Relaxed point defects in Ag3SiO4 (C2/c)

Each is one defect in a periodic cell, named by the atoms that it adds and removes. Nearby atoms may have rearranged, and its site needn't be the most stable one. Unless it was free, the lattice is the bulk crystal's, which may come from another functional.

One O vacancy (Ag24O31Si8, net moment 0.6 μB), relaxed in r2SCAN:
63
Lattice="0 -9.5473 0 -3.9321 0 8.8627 -10.2216 0 0.1493" pbc="T T T"
Ag -0.155 -4.94 0.055
O -1.32 -7.973 0.836
Ag -3.097 -5.018 0.851
O -1.235 -3.226 0.933
Ag -3.049 -0.301 0.88
Ag -8.144 -7.422 1.003
O -6.401 -5.546 1.004
Ag -8.187 -2.689 0.96
O -6.385 -0.817 0.981
Si -1.006 -6.881 1.936
O -4.767 -3.633 1.942
O -4.694 -8.544 1.984
O -9.83 -1.317 2.028
Si -6.025 -9.462 2.295
Si -6.051 -4.606 2.29
Si -11.133 -2.27 2.371
O -7.301 -8.493 2.645
O -2.212 -6.044 2.553
O -7.367 -3.672 2.642
O -2.195 -1.293 2.566
O -9.865 -6.988 2.884
Ag -3.978 -7.435 3.637
O -5.686 -5.538 3.575
Ag -9.112 -5.023 3.618
Ag -3.899 -2.658 3.623
O -5.726 -0.878 3.587
O -10.812 -3.212 3.662
Ag -9.141 -0.181 3.672
Ag -7.048 -7.159 4.485
Ag -7.066 -2.388 4.49
Ag -12.048 -9.504 4.581
Ag -12.125 -4.799 4.644
Ag -4.991 -9.356 5.305
Ag -10.144 -7.032 5.334
Ag -5.019 -4.506 5.305
O -8.415 -8.766 5.43
O -3.305 -6.351 5.365
O -8.421 -3.834 5.412
Ag -10.16 -2.119 5.386
O -3.237 -1.637 5.364
O -6.805 -5.753 6.285
O -6.754 -1.121 6.349
O -11.857 -8.183 6.439
O -11.843 -3.515 6.504
Si -2.968 -7.288 6.661
Si -8.096 -4.805 6.683
Si -8.053 -0.169 6.71
Si -13.162 -2.572 6.807
O -4.239 -8.281 6.963
O -9.393 -5.742 7.033
O -4.253 -3.501 6.983
O -9.352 -1.116 7.07
Ag -6.05 -6.945 7.889
O -7.692 -8.802 8.01
O -7.706 -3.903 7.996
Ag -5.895 -2.156 8.036
Ag -11.069 -9.306 8.099
O -12.817 -1.656 8.117
O -12.923 -6.381 8.158
Ag -11.04 -4.525 8.153
Ag -9.02 -7.171 8.899
Ag -9.017 -2.372 8.933
Ag -14.106 -0.024 8.968
